Relaxed structures: amorphous SiO2/HfO2 with an oxide layer of 50% Ba and 50% Ho

Each slab has the added oxide between SiO2 below and HfO2 above. Learned potentials melted, quenched and relaxed it. DFT then relaxed only its middle, for up to 12 steps.

A slab (Ba4Hf24Ho4O106Si24), relaxed in r2SCAN:
162
Lattice="10.5 0 0 0 10.5 0 0 0 29" pbc="T T F"
O 5.556 5.339 5.023
O 2.915 6.08 5.05
O 4.749 7.971 5.144
O 3.831 10.454 5.063
O 6.627 9.704 5.167
O 1.243 9.675 5.298
Si 4.431 6.442 5.529
O 7.293 3.114 5.576
O 9.223 9.119 5.566
Si 5.069 9.499 5.603
O 1.045 4.351 5.684
O 0.517 7.113 5.682
Si 2.395 0.167 5.861
O 1.891 1.73 5.916
Si 1.555 5.878 5.94
O 9.864 2.401 5.987
Si 6.113 4.17 6.022
Si 0.204 8.68 6.074
Si 7.862 9.688 6.244
Si 0.844 2.901 6.42
O 4.822 3.277 6.494
Si 8.362 2.306 6.553
O 8.015 0.734 6.732
O 4.457 6.346 7.143
O 5.171 9.845 7.202
O 2.683 10.059 7.348
O 6.718 4.893 7.361
O 1.917 5.953 7.521
O 7.599 8.615 7.458
O 0.293 8.938 7.681
O 8.348 3.036 8.024
O 0.941 3.118 8.034
Si 4.509 2.993 8.074
Si 3.371 5.82 8.206
Si 4.021 10.445 8.183
O 3.85 1.557 8.273
Si 7.117 3.914 8.604
O 3.652 4.265 8.623
O 5.873 2.947 8.912
Si 0.114 8.218 9.108
Si 7.663 8.723 9.095
O 0.172 6.603 9.267
O 3.235 6.672 9.552
O 9.165 8.598 9.628
O 7.276 10.187 9.687
O 6.999 7.407 9.776
O 4.027 10.116 9.763
Ho 1.867 3.034 9.883
O 7.464 4.813 9.877
O 1.083 9.016 10.118
O 9.76 0.545 10.614
Si 0.077 5.845 10.721
Si 7.496 6.183 10.74
O 1.853 0.869 10.753
O 3.904 2.228 10.79
O 0.359 4.255 10.79
Si 8.11 0.496 10.89
Si 3.534 0.667 10.957
O 7.578 2.007 11.008
Si 0.627 10.278 11.017
Si 2.942 6.709 11.173
O 9.064 6.186 11.321
O 1.345 6.481 11.541
O 3.792 5.417 11.698
O 3.435 8.034 11.849
O 6.447 6.172 11.96
Ho 5.892 1.949 12.324
O 7.764 10.302 12.299
O 4.158 0.245 12.374
O 0.666 9.851 12.541
Si 5.14 5.411 12.654
O 5.562 3.898 12.838
Ba 9.537 3.37 13.358
Ho 3.912 8.89 13.677
O 4.766 6.251 13.999
O 0.816 1.591 14.064
O 7.199 2.001 14.136
Si 0.734 10.469 14.068
Ho 7.796 10.357 14.448
O 5.689 9.714 14.563
O 2.124 9.809 14.674
O 9.922 9.909 14.817
O 5.095 3.869 15.645
O 0.536 4.709 15.609
O 4.175 7.869 15.915
Ba 2.471 2.215 15.967
Hf 6.794 2.849 16.043
O 8.729 3.442 15.972
Hf 5.076 5.844 16.055
Ba 1.335 7.698 16.087
O 6.985 6.053 16.235
O 7.62 8.998 16.418
O 6.948 0.867 16.462
Hf 5.412 9.36 16.505
Si 10.073 4.045 16.715
O 3.971 0.044 17.267
O 0.421 2.886 17.522
Hf 7.99 7.281 17.481
O 9.932 7.717 17.595
Hf 8.212 0.018 17.87
O 10.207 0.01 17.917
O 9.516 5.086 17.864
O 6.249 3.064 17.991
O 4.524 5.423 18.006
O 5.898 8.073 18.006
O 1.848 8.778 18.753
O 8.538 1.777 18.899
Hf 3.077 10.301 18.993
O 6.586 0.189 19.135
O 2.131 1.503 19.078
O 8.226 8.823 19.128
Hf 0.055 1.626 19.244
O 7.498 6.301 19.211
Hf 10.424 8.665 19.369
Hf 5.802 5.21 19.571
Hf 6.656 2.197 19.695
Ba 2.405 4.322 19.784
Hf 9.114 5.097 19.817
Hf 6.202 8.731 19.856
O 7.534 3.937 20.146
O 10.335 3.496 20.239
O 4.919 3.464 20.3
O 10.115 6.84 20.29
O 4.566 10.002 20.258
O 5.102 6.952 20.351
O 10.274 10.43 20.375
O 1.026 1.67 21.965
O 6.276 1.67 21.963
O 1.028 5.171 21.967
O 6.277 5.172 21.965
O 1.03 8.665 21.969
O 6.278 8.668 21.965
O 3.75 1.678 22.159
O 8.999 1.669 22.157
O 3.748 5.181 22.16
O 9 5.173 22.161
O 3.75 8.676 22.16
O 9.002 8.67 22.16
Hf 4.865 3.429 22.447
Hf 10.115 3.422 22.447
Hf 4.867 6.927 22.449
Hf 4.865 10.426 22.446
Hf 10.116 10.421 22.447
Hf 10.119 6.922 22.452
Hf 2.279 1.677 23.549
Hf 7.527 1.67 23.547
Hf 7.53 5.171 23.55
Hf 7.531 8.67 23.55
Hf 2.279 5.177 23.552
Hf 2.282 8.674 23.553
O 0.983 3.427 23.922
O 6.233 3.425 23.921
O 0.988 6.921 23.928
O 6.238 6.922 23.923
O 0.984 10.427 23.922
O 6.232 10.425 23.921
O 3.426 3.428 23.973
O 8.675 3.419 23.97
O 3.431 6.929 23.98
O 8.68 6.922 23.977
O 3.426 10.428 23.971
O 8.675 10.42 23.971

A slab (Ba4Hf24Ho4O106Si24), relaxed in r2SCAN:
162
Lattice="10.5 0 0 0 10.5 0 0 0 29" pbc="T T F"
O 7.792 6.409 5.109
O 9.318 0.576 5.222
O 5.131 6.697 5.217
O 0.735 9.336 5.246
O 4.4 3.028 5.299
O 6.5 4.325 5.262
O 9.634 3.344 5.393
O 7.236 1.981 5.547
O 1.735 3.892 5.484
O 2.828 7.731 5.506
O 10.344 5.91 5.6
Si 6.416 5.857 5.683
Si 8.843 1.992 5.882
Si 5.953 2.95 5.864
O 9.013 8.357 5.862
Si 0.259 4.372 6.003
Si 9.833 9.723 5.959
Si 9.035 6.769 6.064
Si 2.049 9.017 6.104
Si 3.193 3.701 6.212
O 2.794 10.474 6.211
Si 3.943 6.858 6.319
O 3.531 5.275 6.693
O 3.059 2.506 7.334
O 6.294 5.914 7.313
O 9.304 1.963 7.451
O 5.747 2.725 7.453
Si 2.815 0.906 7.564
O 0.318 4.396 7.63
O 8.743 6.346 7.637
O 4.352 7.884 7.556
O 1.593 8.544 7.586
O 9.842 10.011 7.559
Si 10.226 0.905 8.286
O 1.346 0.961 8.255
O 3.918 0.04 8.449
Si 7.461 5.685 8.415
O 7.516 4.09 8.732
Si 4.279 8.995 8.758
Si 6.403 2.826 8.898
O 1.443 6.488 8.923
Si 1.054 4.933 9.011
Si 1.621 8.049 9.106
O 2.471 4.183 9.3
O 6.888 1.3 9.353
O 5.634 9.242 9.579
O 7.163 6.58 9.729
O 3.121 8.366 9.744
O 5.153 3.324 9.812
O 9.873 0.722 9.862
O 0.525 8.776 10.008
O 8.005 9.188 10.179
Si 6.763 10.309 10.177
O 0.063 4.871 10.279
Si 3.645 3.827 10.379
Si 7.791 7.642 10.845
Si 0.166 10.14 10.829
O 1.609 0.316 11.144
O 3.153 2.433 11.083
O 9.189 6.932 11.295
O 4.013 4.928 11.443
O 6.46 0.257 11.678
Si 10.198 5.691 11.662
Si 1.988 1.685 11.923
O 0.685 2.613 12.131
Ba 4.418 7.32 12.066
O 6.859 7.849 12.11
O 9.953 9.758 12.227
Ba 5.886 2.835 12.503
O 9.419 4.53 12.521
O 0.86 6.419 12.513
O 8.597 2.005 12.746
Si 9.834 3.007 12.998
Ho 8.064 10.42 13.13
O 2.656 1.257 13.312
Ho 0.073 8.058 13.866
O 4.249 8.654 14.339
O 5.263 0.95 14.406
O 5.228 4.07 14.462
O 10.276 3.03 14.554
Hf 3.351 10.449 14.581
O 8.753 8.975 14.659
O 1.589 9.309 14.921
O 10.17 6.436 15.216
O 7.84 0.992 15.345
Ba 1.704 4.62 15.43
Si 6.218 0.889 15.692
Ho 5.104 7.944 16.155
O 6.25 9.836 16.186
O 2.889 0.739 16.303
Hf 5.4 4.128 16.305
Ho 9.53 2.301 16.467
O 4.665 5.936 16.568
Hf 8.338 9.604 16.551
O 10.079 0.175 16.706
Hf 8.963 6.01 16.7
O 7.39 4.699 16.818
O 5.87 1.941 16.864
Hf 1.365 9.784 16.948
O 3.637 3.516 17.123
O 10.065 4.378 17.147
O 7.66 7.7 17.069
O 3.552 8.69 17.395
O 0.319 8.16 17.463
O 1.019 2.436 17.573
Hf 2.955 1.929 18.146
O 8.044 2.419 18.1
O 7.588 10.109 18.435
O 2.087 0.093 18.682
O 9.05 6.17 18.744
O 1.322 5.65 18.788
O 4.627 0.77 18.859
Hf 6.631 1.317 18.907
Hf 0.555 3.854 18.976
Hf 7.62 4.322 19.001
O 6.475 5.975 19.099
Ba 3.913 5.606 19.216
Hf 7.438 7.719 19.218
Hf 3.764 9.448 19.207
Hf 0.405 7.352 19.292
O 6.018 3.234 19.635
O 2.338 3.18 19.698
O 5.586 8.534 19.691
O 2.217 8.213 19.8
O 9.243 8.413 19.845
O 9.301 3.657 19.878
O 0.47 1.795 21.435
O 3.968 1.796 21.435
O 7.469 1.797 21.437
O 0.47 7.047 21.427
O 3.971 7.048 21.427
O 7.472 7.048 21.429
O 0.471 4.322 21.625
O 3.967 4.322 21.622
O 7.469 4.324 21.625
O 0.47 9.574 21.625
O 3.975 9.575 21.624
O 7.473 9.576 21.621
Hf 2.219 3.205 21.917
Hf 5.718 3.208 21.914
Hf 9.219 3.207 21.916
Hf 2.223 8.459 21.908
Hf 5.723 8.459 21.908
Hf 9.221 8.459 21.91
Hf 0.471 0.542 23.019
Hf 3.973 0.542 23.018
Hf 7.472 0.543 23.018
Hf 0.472 5.795 23.012
Hf 3.969 5.795 23.01
Hf 7.47 5.795 23.012
O 2.218 1.835 23.393
O 5.716 1.84 23.391
O 9.222 1.838 23.391
O 2.221 4.645 23.442
O 5.718 4.65 23.436
O 9.219 4.647 23.44
O 2.219 7.088 23.38
O 5.721 7.09 23.382
O 9.223 7.088 23.384
O 2.223 9.893 23.438
O 5.725 9.896 23.44
O 9.219 9.894 23.443

A slab (Ba4Hf24Ho4O106Si24), relaxed in r2SCAN:
162
Lattice="10.5 0 0 0 10.5 0 0 0 29" pbc="T T F"
O 3.676 7.601 5.016
O 3.082 10.198 5.15
O 5.307 5.463 5.231
O 2.122 2.226 5.312
O 2.661 4.949 5.306
O 0.123 4.007 5.508
O 5.762 9.239 5.523
Si 3.829 6.07 5.613
O 0.396 0.261 5.741
Si 4.127 9.036 5.695
O 7.866 4.524 5.765
O 7.292 7.121 5.756
O 8.358 9.813 5.82
Si 1.979 0.696 5.888
O 8.884 2.026 5.866
Si 1.704 3.715 5.869
Si 6.698 5.622 6.112
Si 9.169 3.607 6.19
Si 7.172 8.71 6.189
Si 9.377 0.523 6.318
O 3.804 6.419 7.196
O 4.008 9.13 7.312
O 2.336 0.606 7.483
O 1.901 3.538 7.472
O 6.119 5.39 7.664
O 9.402 3.874 7.775
O 7.287 8.563 7.823
O 9.405 0.626 7.945
O 8.967 6.445 8.059
Si 3.455 10.267 8.307
Si 4.685 5.792 8.387
Si 9.754 5.168 8.68
O 0.86 5.498 8.732
Si 8.414 7.812 8.733
O 4.608 0.813 8.83
Si 2.04 4.356 8.844
O 3.617 4.731 9.031
O 9.61 8.831 9.15
Si 9.564 10.466 9.384
O 2.639 9.484 9.458
O 5.058 6.62 9.719
O 5.612 9.128 9.936
O 7.587 7.377 10.035
O 0.364 0.636 10.08
O 1.616 3.529 10.153
O 9.085 4.96 10.151
Si 5.228 0.158 10.316
O 8.297 0.337 10.293
Si 6.062 7.675 10.408
Si 2.757 9.271 11.058
O 6.253 0.736 11.389
O 3.937 10.426 11.361
O 3.017 7.775 11.467
Si 0.541 0.687 11.704
Si 1.373 3.706 11.744
Si 9.056 5.045 11.771
Si 7.969 0.298 11.931
O 6.069 7.308 12.016
O 1.551 9.913 11.971
O 1.128 2.139 12.206
O 0.088 4.658 12.162
O 7.79 9.188 12.342
O 9.657 0.334 12.393
O 8.054 3.967 12.441
O 8.693 6.548 12.38
O 2.535 4.45 12.537
Ho 4.062 6.026 12.542
Si 7.518 7.678 12.854
O 7.675 1.406 13.176
O 4.834 2.813 13.258
Ho 4.501 0.731 13.439
Si 8.103 2.893 13.714
Ba 0.979 7.625 13.723
O 5.401 5.31 14.13
O 3.443 7.21 14.077
O 7.324 7.544 14.418
Si 5.291 3.73 14.496
O 5.649 9.863 14.51
O 2.675 0.782 14.584
O 9.435 3.037 14.563
O 6.888 3.246 14.806
Ba 1.705 3.31 15.025
Ho 5.129 7.861 15.219
O 4.298 3.421 15.736
Ba 8.311 5.464 15.786
O 0.295 6.326 15.836
O 0.679 9.069 15.844
Ba 7.586 0.4 15.893
Hf 2.152 10.306 16.23
O 3.713 9.042 16.326
O 1.63 1.518 17.272
Hf 0.505 7.559 17.319
O 5.722 7.156 17.492
O 2.42 6.851 17.721
O 6.01 1.73 17.818
O 8.972 6.992 17.798
O 8.762 9.599 17.825
O 9.139 1.75 17.942
Ho 4.152 3.082 17.904
O 2.04 4.092 17.924
O 6.022 4.347 17.971
O 9.192 4.253 18.023
O 2.078 9.396 18.15
O 5.751 9.554 18.078
Hf 3.917 8.284 18.263
Hf 0.368 2.926 18.379
Hf 7.366 8.236 18.407
Hf 7.507 2.929 18.535
O 3.797 1.398 19.272
O 0.479 6.671 19.302
Hf 2.244 5.562 19.38
Hf 9.193 0.233 19.491
Hf 5.635 0.444 19.496
Hf 5.685 5.588 19.52
Hf 9.22 5.683 19.514
Hf 2.08 0.269 19.594
O 4.023 6.756 19.634
O 0.484 1.552 19.763
O 7.379 6.747 19.763
O 7.439 1.487 19.906
O 4 4.253 19.867
O 0.416 4.244 19.981
O 3.93 9.482 19.978
O 7.464 9.458 20.025
O 0.322 9.564 20.021
O 7.481 4.249 20.054
O 2.18 0.151 21.641
O 5.68 0.154 21.635
O 9.171 0.153 21.637
O 2.182 5.403 21.645
O 5.684 5.406 21.647
O 9.173 5.404 21.649
O 2.185 2.874 21.834
O 5.681 2.877 21.839
O 9.18 2.878 21.837
O 2.183 8.124 21.836
O 5.686 8.124 21.84
O 9.182 8.124 21.837
Hf 0.433 3.991 22.126
Hf 3.933 3.99 22.127
Hf 7.431 3.994 22.13
Hf 0.432 9.239 22.122
Hf 3.935 9.238 22.12
Hf 7.433 9.24 22.121
Hf 2.182 1.401 23.224
Hf 5.681 1.4 23.224
Hf 9.179 1.403 23.223
Hf 2.184 6.654 23.228
Hf 5.685 6.653 23.233
Hf 9.182 6.654 23.233
O 0.425 0.106 23.593
O 3.934 0.104 23.593
O 7.427 0.107 23.595
O 0.433 2.547 23.646
O 0.434 5.357 23.6
O 3.933 5.356 23.602
O 7.43 5.357 23.611
O 3.93 2.546 23.653
O 7.431 2.549 23.653
O 0.433 7.8 23.651
O 3.933 7.798 23.651
O 7.435 7.802 23.655

A slab (Ba4Hf24Ho4O106Si24), relaxed in r2SCAN:
162
Lattice="10.5 0 0 0 10.5 0 0 0 30" pbc="T T F"
O 2.317 4.683 5.482
O 10.159 4.002 5.644
O 4.77 3.497 5.675
O 4.715 6.122 5.753
O 7.372 3.883 6.034
Si 3.841 4.795 6.074
O 1.594 2.268 6.256
Si 1.159 3.825 6.271
O 6.919 7.622 6.286
O 6.469 1.469 6.508
O 2.811 0.039 6.628
Si 6.066 3.047 6.559
Si 8.874 3.632 6.596
O 8.157 9.908 6.629
Si 5.41 7.195 6.763
O 4.389 8.449 6.831
O 8.982 2.022 6.889
O 9.612 7.793 7.043
Si 7.846 0.887 7.185
Si 8.081 8.376 7.17
Si 2.26 1.358 7.405
Si 3.17 9.232 7.522
O 3.602 4.779 7.674
O 1.856 8.238 7.688
O 1.033 4.197 7.857
O 8.996 4.578 7.919
O 5.712 3.369 8.13
O 3.384 2.216 8.217
Si 0.318 7.854 8.164
O 5.585 6.609 8.278
O 1.217 0.791 8.507
Si 4.162 3.597 8.616
O 7.567 8.204 8.73
O 7.768 0.681 8.771
Si 10.361 4.846 8.771
O 0.245 6.421 8.937
O 3.718 9.927 8.898
O 10.392 9.069 9.14
Si 6.367 7.36 9.47
Si 0.573 0.013 9.743
O 3.75 4.094 10.064
O 5.597 8.526 10.247
Si 8.205 0.993 10.314
O 10.196 4.325 10.294
Si 4.082 9.11 10.298
O 9.811 0.719 10.387
O 8.127 2.62 10.535
O 3.045 7.954 10.492
O 6.757 6.236 10.571
O 1.686 0.16 10.934
Si 9.133 3.579 11.379
O 7.493 0.168 11.46
Ba 1.343 6.712 11.471
O 4.176 10.225 11.5
Si 3.976 3.719 11.603
O 3.529 2.179 11.838
O 5.574 3.971 11.813
Si 2.903 0.616 11.945
Si 6.619 5.267 11.921
O 8.172 4.757 12.006
O 3.054 4.768 12.438
O 9.941 2.899 12.549
Ba 8.22 8.32 12.487
O 6.186 6.132 13.179
O 0.306 8.263 13.184
O 2.404 0.495 13.447
Ba 6.153 1.285 13.454
Ho 0.631 1.639 13.931
Si 2.454 4.919 13.994
O 1.827 6.404 14.082
O 1.473 3.687 14.271
O 6.654 3.436 14.579
Si 0.714 7.615 14.623
O 8.257 8.941 14.791
O 4.886 9.925 14.826
O 9.33 0.946 14.863
O 3.668 4.663 15.01
Hf 5.83 5.045 15.083
O 9.941 6.792 15.188
Ba 9.207 3.982 15.424
O 7.55 5.869 15.675
Si 8.62 10.263 15.673
O 1.358 8.58 15.784
O 1.488 1.646 15.906
O 7.082 0.372 15.987
Ho 3.007 0.042 16.11
Si 5.836 9.747 16.105
Hf 2.517 3.276 16.375
Hf 8.415 7.426 16.452
O 6.472 8.33 16.547
O 4.05 2.027 16.559
O 0.792 4.543 16.736
O 9.394 9.514 16.914
O 5.375 4.803 16.951
O 4.872 10.107 17.37
O 9.937 6.897 17.909
Hf 0.591 8.672 17.992
O 2.014 10.101 18.103
Ho 5.847 1.791 18.255
O 7.542 3.502 18.306
O 2.396 3.706 18.348
O 7.48 6.884 18.368
O 1.951 7.098 18.399
Hf 0.959 5.317 18.527
O 7.145 0.019 18.651
Hf 6.165 5.14 18.707
Ho 5.969 8.614 18.82
O 4.858 6.607 19.189
O 4.188 1.376 19.518
O 5.096 3.702 19.516
O 9.634 1.674 19.576
O 9.761 8.89 19.553
O 9.871 5.038 19.749
Hf 8.72 6.962 19.947
Hf 8.524 0.073 20.013
Hf 8.594 3.296 20.001
O 4.236 8.975 19.994
Hf 2.849 10.458 19.968
Hf 3.274 3.197 20.06
Hf 3.181 7.19 20.06
O 2.226 5.245 20.388
O 7.242 1.79 20.545
O 7.379 5.292 20.476
O 7.387 8.571 20.515
O 1.798 8.703 20.521
O 1.925 1.714 20.56
O 3.191 3.47 22.143
O 8.442 3.467 22.147
O 3.187 6.977 22.141
O 8.439 6.966 22.146
O 3.193 10.469 22.139
O 8.444 10.462 22.147
O 0.666 3.47 22.335
O 5.918 3.469 22.341
O 0.662 6.971 22.335
O 5.914 6.969 22.338
O 0.667 10.469 22.334
O 5.919 10.468 22.34
Hf 1.784 1.719 22.625
Hf 7.034 1.718 22.633
Hf 1.78 5.222 22.626
Hf 7.031 5.22 22.631
Hf 1.783 8.72 22.623
Hf 7.032 8.718 22.631
Hf 4.447 3.468 23.728
Hf 9.698 3.467 23.728
Hf 4.443 6.97 23.726
Hf 9.696 6.968 23.727
Hf 4.446 10.467 23.725
Hf 9.701 10.466 23.727
O 0.347 1.717 24.148
O 3.155 1.721 24.096
O 8.407 1.72 24.102
O 3.151 5.224 24.097
O 8.405 5.22 24.101
O 3.154 8.725 24.097
O 8.405 8.717 24.104
O 5.595 1.718 24.153
O 0.345 5.219 24.15
O 5.592 5.219 24.154
O 0.347 8.719 24.15
O 5.594 8.716 24.153

A slab (Ba4Hf24Ho4O106Si24), relaxed in r2SCAN:
162
Lattice="10.5 0 0 0 10.5 0 0 0 29" pbc="T T F"
O 1.498 8.148 5.006
O 4.139 8.991 5.136
O 9.318 9.075 5.108
O 3.448 6.298 5.426
O 6.758 9.815 5.376
Si 2.994 7.885 5.609
Si 0.307 8.926 5.798
O 0.81 10.486 5.901
Si 8.231 9.89 6.035
Si 5.265 9.789 6.062
O 5.073 0.924 6.237
O 8.931 0.849 6.426
O 4.364 3.748 6.467
O 0.397 2.699 6.679
Si 3.603 5.219 6.687
Si 0.012 1.104 6.789
Si 4.455 2.186 7.074
O 2.082 4.79 7.118
O 2.825 8.132 7.217
O 10.45 8.149 7.216
O 2.952 1.601 7.272
O 5.263 8.869 7.44
O 8.076 9.159 7.468
Si 1.056 3.74 7.787
O 4.382 6.175 7.795
O 8.307 6.559 7.887
Si 9.045 8.014 8.045
Si 4.171 7.804 8.076
O 0.596 0.721 8.287
O 5.297 2.321 8.473
Si 2.056 1.378 8.605
O 6.665 4.502 8.588
O 10.365 4.466 8.594
O 1.761 2.918 9.015
Si 7.601 5.72 9.128
Si 6.089 3.309 9.456
O 3.992 8.065 9.634
O 9.355 8.388 9.586
O 2.917 0.54 9.685
O 7.26 2.276 9.841
O 7.37 10.258 9.901
O 6.819 6.768 10.099
Si 10.016 4.306 10.184
O 8.594 5.047 10.229
Si 8.622 9.45 10.538
Si 6.737 1.019 10.693
O 9.864 2.766 10.793
O 5.515 3.789 10.854
O 4.189 5.989 10.967
O 9.705 0.025 11.138
Si 3.543 0.293 11.184
O 5.198 0.759 11.152
O 0.55 5.078 11.164
Si 3.857 7.596 11.236
O 3.017 3.684 11.485
Si 6.88 7.273 11.636
Si 4.317 4.558 11.7
O 7.861 8.604 11.685
O 3.546 9.253 11.719
Si 9.343 1.513 11.77
O 2.286 7.201 11.92
O 7.695 1.317 12.041
O 5.412 7.754 12.115
O 2.596 1.015 12.246
Si 1.139 6.112 12.341
Ho 1.537 2.914 12.701
O 10.36 7.144 12.685
O 7.693 6.402 12.783
O 10.066 1.796 13.147
O 4.768 4.67 13.256
O 1.519 5.119 13.55
Si 8.991 7.144 13.613
Ba 1.293 9.472 13.591
Ba 6.344 9.957 13.71
O 8.502 8.525 14.238
Ba 7.922 3.558 14.46
O 2.316 2.522 14.637
O 9.271 6.125 14.832
O 6.708 1.481 15.091
Ho 3.666 4.255 15.063
O 2.331 0.03 15.736
O 1.412 7.669 15.719
Ba 6.651 6.949 15.873
Si 2.565 1.603 15.976
O 5.504 4.648 16.167
Hf 0.358 6.041 16.215
O 5.716 9.598 16.243
O 4.14 2.11 16.262
O 9.543 4.143 16.308
O 2.04 4.911 16.399
Hf 5.894 1.04 16.736
O 1.675 2.194 17.2
Ho 2.168 8.924 17.366
O 7.283 2.759 17.685
O 10.106 7.357 17.715
O 4.123 7.672 17.837
O 7.362 5.36 18.011
Hf 8.941 3.985 18.127
Hf 5.7 4.111 18.103
O 7.286 7.956 18.131
O 0.264 10.078 18.079
O 3.965 10.402 18.059
O 7.31 10.484 18.06
O 0.32 5.011 18.246
Hf 2.02 3.93 18.275
O 3.802 4.838 18.338
Hf 5.517 9.048 18.465
Hf 9.029 9.061 18.495
O 5.226 2.268 18.932
O 9.536 2.367 19.17
O 1.966 7.559 19.279
Hf 0.481 0.965 19.568
Ho 7.431 1.413 19.614
O 2.135 2.354 19.644
Hf 3.727 6.513 19.556
Hf 3.757 1.053 19.686
Hf 0.276 6.509 19.653
Hf 7.312 6.542 19.712
O 5.748 5.045 20.018
O 8.992 5.127 20.048
O 5.505 7.606 19.953
O 9.091 7.742 20.015
O 2.025 5.157 20.118
O 2.113 10.32 20.128
O 5.545 10.367 20.124
O 9.14 10.403 20.087
O 0.34 1.016 21.76
O 3.825 1.009 21.754
O 7.345 1.011 21.759
O 0.341 6.265 21.755
O 3.841 6.261 21.758
O 7.323 6.264 21.759
O 3.834 3.732 21.941
O 7.329 3.738 21.947
O 0.34 8.988 21.947
O 3.838 8.985 21.949
O 0.335 3.742 21.957
O 7.341 8.988 21.957
Hf 2.088 4.856 22.238
Hf 5.58 4.858 22.242
Hf 9.082 4.853 22.24
Hf 2.088 10.106 22.24
Hf 5.588 10.099 22.238
Hf 9.091 10.107 22.246
Hf 0.336 2.27 23.343
Hf 3.832 2.269 23.335
Hf 7.332 2.272 23.338
Hf 0.34 7.522 23.337
Hf 3.837 7.518 23.342
Hf 7.336 7.517 23.343
O 2.084 0.978 23.715
O 5.582 0.977 23.702
O 9.09 0.979 23.717
O 2.089 6.228 23.709
O 5.582 6.226 23.72
O 9.085 6.228 23.706
O 2.089 3.42 23.766
O 5.579 3.418 23.766
O 9.078 3.419 23.765
O 2.087 8.67 23.767
O 5.586 8.668 23.769
O 9.092 8.668 23.769

A slab (Ba4Hf24Ho4O106Si24), relaxed in r2SCAN:
162
Lattice="10.5 0 0 0 10.5 0 0 0 30" pbc="T T F"
O 9.98 6.447 5.451
O 8.835 9.25 5.472
O 1.002 4.284 5.797
O 8.344 1.584 5.879
Si 9.176 7.733 6.09
O 3.7 4.014 6.215
O 8.813 4.104 6.193
O 5.351 8.254 6.246
O 4.013 0.08 6.253
O 2.123 1.965 6.318
Si 10.143 5.045 6.292
O 7.734 7.048 6.282
Si 8.335 0.041 6.401
O 6.27 3.27 6.463
Si 2.203 3.553 6.623
Si 7.845 2.907 6.714
O 1.362 9.98 6.677
O 6.756 10.362 6.74
O 5.545 5.747 6.833
Si 2.582 0.539 6.905
Si 5.262 9.753 6.869
Si 5.084 4.227 7.031
Si 6.294 7.138 6.963
O 10.095 8.07 7.386
O 9.394 0.018 7.656
Si 0.196 9.522 7.742
O 10.331 5.324 7.894
O 1.98 3.914 8.211
O 7.871 2.614 8.329
O 2.798 0.661 8.505
O 6.611 7.559 8.51
O 4.989 9.603 8.456
O 4.756 4.007 8.601
Si 0.583 4.335 8.941
O 10.26 2.956 9.113
O 0.914 9.46 9.191
Si 6.168 8.89 9.442
Si 8.919 2.239 9.558
Si 3.157 0.607 10.036
O 6.702 10.408 10.01
O 9.406 0.768 10.126
Si 4.535 4.483 10.104
O 3.716 5.929 10.149
O 4.556 1.381 10.299
O 1.03 5.07 10.321
Si 10.147 9.801 10.385
O 9.038 8.619 10.551
O 3.385 9.573 10.595
O 8.384 3.119 10.801
O 5.966 4.394 10.842
O 6.415 8.174 10.893
O 1.987 1.239 10.976
O 3.335 3.766 10.988
Si 2.497 5.196 11.027
Si 5.8 0.722 11.109
Si 7.038 3.484 11.631
Si 7.826 8.415 11.766
O 0.406 9.878 11.829
O 6.5 1.942 11.893
Si 3.839 9.404 12.144
O 5.198 10.282 12.309
Si 1.439 0.559 12.352
O 2.346 5.831 12.487
O 3.975 7.908 12.597
O 7.991 7.108 12.717
O 8.056 9.705 12.708
O 7.442 4.093 13.027
O 2.7 10.203 13.027
O 0.81 1.444 13.485
Si 3.326 6.7 13.507
Ba 8.678 1.55 13.676
O 4.609 5.909 14.048
Ho 6.722 5.833 14.152
Ba 9.883 8.35 14.19
O 2.312 7.348 14.564
Ba 3.062 0.872 15.39
O 9.194 0.086 15.722
O 6.876 4.19 15.731
O 7.413 7.37 15.778
O 1.02 9.405 16.146
O 3.656 3.57 16.285
O 4.521 8.591 16.467
O 5.203 1.299 16.626
Ho 2.464 7.855 16.625
Si 10.47 0.041 16.683
Hf 5.602 3.244 16.834
O 0.922 1.4 16.922
Hf 6.364 8.585 16.941
O 1.641 5.817 16.983
Hf 1.996 3.861 17.322
Ba 8.343 5.575 17.759
O 9.994 10.173 18.242
O 5.942 4.466 18.413
O 6.743 9.974 18.394
O 0.199 4.336 18.484
O 6.357 7.418 18.558
O 6.688 2.133 18.661
O 2.741 2.301 18.681
O 2.832 10.133 18.668
Ho 4.75 0.766 18.819
O 2.939 4.761 18.846
O 10.161 7.258 18.786
O 2.869 7.402 18.849
Hf 1.216 0.872 19.124
O 9.896 1.98 19.072
Hf 8.236 0.848 19.16
Hf 1.225 6.064 19.215
Ho 4.683 6.058 19.184
O 8.252 4.443 20.124
Hf 6.477 3.439 20.316
Hf 2.966 8.807 20.337
O 4.827 9.741 20.341
Hf 10.016 3.512 20.366
Hf 9.926 8.487 20.366
Hf 6.551 8.585 20.352
O 1.073 9.817 20.449
O 8.312 9.816 20.427
Hf 3.042 3.432 20.456
O 4.696 2.046 20.677
O 1.223 4.65 20.744
O 4.76 4.565 20.728
O 1.313 2.046 20.816
O 8.195 7.354 20.841
O 8.054 1.968 20.853
O 1.237 7.337 20.863
O 4.791 7.353 20.861
O 2.968 3.199 22.48
O 6.473 3.203 22.482
O 9.97 3.2 22.476
O 9.974 8.449 22.489
O 2.983 8.453 22.487
O 6.479 8.454 22.492
O 2.974 0.676 22.677
O 6.475 0.68 22.683
O 9.975 0.675 22.671
O 2.974 5.929 22.674
O 6.474 5.93 22.682
O 9.974 5.928 22.675
Hf 1.223 1.794 22.961
Hf 4.723 1.794 22.968
Hf 8.226 1.795 22.964
Hf 1.225 7.045 22.969
Hf 4.726 7.046 22.974
Hf 8.226 7.048 22.974
Hf 2.971 4.459 24.061
Hf 6.473 4.46 24.066
Hf 9.972 4.458 24.059
Hf 2.976 9.711 24.069
Hf 6.476 9.712 24.073
Hf 9.976 9.713 24.067
O 1.221 3.169 24.43
O 4.721 3.169 24.435
O 8.223 3.171 24.433
O 1.228 8.42 24.438
O 4.726 8.422 24.443
O 8.226 8.421 24.446
O 1.222 0.362 24.492
O 4.723 0.362 24.497
O 8.229 0.363 24.494
O 1.223 5.609 24.49
O 4.72 5.608 24.497
O 8.225 5.61 24.494
